Relaxed structures from a DFT study of a free-standing (100) film of 6 cation layers cut from antipolar orthorhombic (Pbca) Hf0.5Zr0.5O2; indexed on a 10.0 × 5.2 × 5.1 Å cell, Hf and Zr in alternate planes, at +1.5% biaxial strain, bare

They can include metastable forms, forms that only their symmetry keeps from distorting, and reference structures, such as a clean host or a free molecule. Many lattices were held, and may come from another functional. Learned potentials proposed many of the starting structures, and made any amorphous part.

A bulk crystal (Hf0.5Zr0.5O2), relaxed in r2SCAN+rVV10 with the lattice of the film's plane held:
{"group": "Pca2_1", "cell": {"a": 9.896, "b": 5.139, "c": 5.317}, "sites": [["Hf", "4a", 0.1144, 0.9949, 0.4621], ["O", "4a", 0.0235, 0.2503, 0.7357], ["O", "4a", 0.0239, 0.7541, 0.761], ["O", "4a", 0.2084, 0.6214, 0.3776], ["O", "4a", 0.2111, 0.1185, 0.1289], ["Zr", "4a", 0.1151, 0.4955, 0.0346]]}

A film (6 Hf, 24 O and 6 Zr atoms), relaxed in r2SCAN+rVV10:
36
Lattice="5.1393 0 0 0 5.3171 0 0 0 28.1" pbc="T T F"
O 2.154 3.6 7.011
O 4.731 4.495 7.019
Zr 3.795 3.062 7.971
Hf 1.22 4.993 8.065
O 2.533 1.234 8.802
O 5.125 1.456 8.803
O 0.043 3.98 9.438
O 2.598 4.025 9.44
Zr 3.865 0.265 10.241
Hf 1.302 2.433 10.231
O 0.667 0.708 11.184
O 3.215 2.017 11.166
O 0.691 3.35 11.976
O 3.244 4.696 12.001
Zr 3.882 2.883 12.915
Hf 1.317 5.123 12.919
O 0.007 1.274 13.811
O 2.557 1.412 13.81
O 2.57 3.932 14.289
O 0.021 4.07 14.291
Zr 3.835 0.224 15.186
Hf 1.261 2.464 15.181
O 1.887 0.691 16.125
O 4.473 2.038 16.1
O 1.911 3.366 16.916
O 4.502 4.676 16.935
Zr 3.853 2.923 17.86
Hf 1.275 5.092 17.87
O 2.535 1.321 18.663
O 5.12 1.367 18.66
O 0.045 3.893 19.299
O 2.593 4.114 19.298
Hf 1.358 2.334 20.036
Zr 3.922 0.403 20.13
O 0.425 0.94 21.089
O 2.986 1.836 21.082

A film (6 Hf, 24 O and 6 Zr atoms), relaxed in r2SCAN+rVV10:
36
Lattice="5.1393 0 0 0 5.3171 0 0 0 28.1" pbc="T T F"
O 2.15 3.575 6.992
O 4.727 4.472 7.001
Zr 3.792 3.038 7.952
Hf 1.217 4.969 8.046
O 2.531 1.211 8.782
O 5.122 1.432 8.783
O 0.04 3.955 9.418
O 2.595 4.002 9.421
Zr 3.863 0.241 10.221
Hf 1.301 2.409 10.21
O 3.214 1.993 11.145
O 0.666 0.682 11.164
O 0.691 3.324 11.955
O 3.245 4.671 11.98
Zr 3.882 2.855 12.895
Hf 1.317 5.096 12.897
O 0.006 1.246 13.791
O 2.556 1.386 13.789
O 2.572 3.907 14.268
O 0.022 4.042 14.268
Zr 3.838 0.195 15.165
Hf 1.263 2.437 15.16
O 1.894 0.668 16.11
O 4.479 2.01 16.084
O 1.924 3.337 16.889
O 4.514 4.654 16.906
Zr 3.858 2.898 17.841
Hf 1.286 5.064 17.851
O 0.08 1.33 18.635
O 2.634 1.304 18.645
O 2.535 3.98 19.294
O 5.128 3.969 19.281
Hf 1.254 2.316 20.02
Zr 3.82 0.367 20.121
O 2.249 0.978 21.108
O 4.827 1.749 21.089
